Relaxed surfaces of AgSeCs (Cmcm)

Miller indices refer to the conventional cell with roughly a = 7.1 Å, b = 8.6 Å, c = 6.8 Å. A slab's termination, or an adsorbate's site, needn't be the most stable one. Unless it was free, the lattice is the bulk crystal's, which may come from another functional.

A (110) slab (8 Ag, 8 Cs and 8 Se atoms), relaxed in r2SCAN+rVV10:
24
Lattice="6.6254 0 0 0 5.683 0 0 0 37.2012" pbc="T T F"
Cs 1.656 2.927 8.327
Se 4.969 4.365 8.961
Ag 3.34 0.011 10.247
Ag 6.598 0.011 10.247
Se 1.656 1.351 11.482
Cs 4.969 2.626 12.269
Cs 1.656 4.264 13.784
Se 4.969 5.498 14.62
Ag 0.002 1.206 15.817
Ag 3.311 1.206 15.817
Se 1.656 2.602 17.014
Cs 4.969 3.809 17.868
Cs 1.656 5.487 19.333
Se 4.969 1.011 20.187
Ag 3.314 2.407 21.385
Ag 6.624 2.407 21.385
Se 1.656 3.798 22.581
Cs 4.969 5.032 23.417
Cs 1.656 0.987 24.932
Se 4.969 2.262 25.719
Ag 0.028 3.602 26.954
Ag 3.285 3.602 26.954
Se 1.656 4.931 28.24
Cs 4.969 0.686 28.875

A (130) slab (10 Ag, 10 Cs and 10 Se atoms), relaxed in r2SCAN+rVV10:
30
Lattice="6.6254 0 0 0 11.5804 0 0 0 33.4059" pbc="T T F"
Cs 1.656 9.507 9.066
Se 4.969 10.659 9.72
Cs 1.656 3.355 10.927
Ag 3.431 11.454 11.494
Ag 6.507 11.454 11.494
Se 4.969 4.476 12.014
Se 1.656 0.605 13.069
Cs 1.656 8.603 13.667
Ag 3.338 5.007 13.793
Ag 6.6 5.007 13.793
Cs 4.969 1.515 14.392
Se 4.969 9.511 14.927
Se 1.656 5.481 15.55
Cs 1.656 1.981 16.579
Ag 0 9.974 16.703
Ag 3.313 9.974 16.703
Cs 4.969 6.386 16.827
Se 4.969 2.886 17.856
Se 1.656 10.436 18.479
Cs 1.656 6.852 19.014
Ag 0.025 3.359 19.613
Ag 3.287 3.359 19.613
Cs 4.969 11.345 19.739
Se 4.969 7.762 20.337
Se 1.656 3.89 21.392
Ag 0.118 8.493 21.912
Ag 3.195 8.493 21.912
Cs 4.969 5.012 22.479
Se 1.656 9.289 23.686
Cs 4.969 10.44 24.34
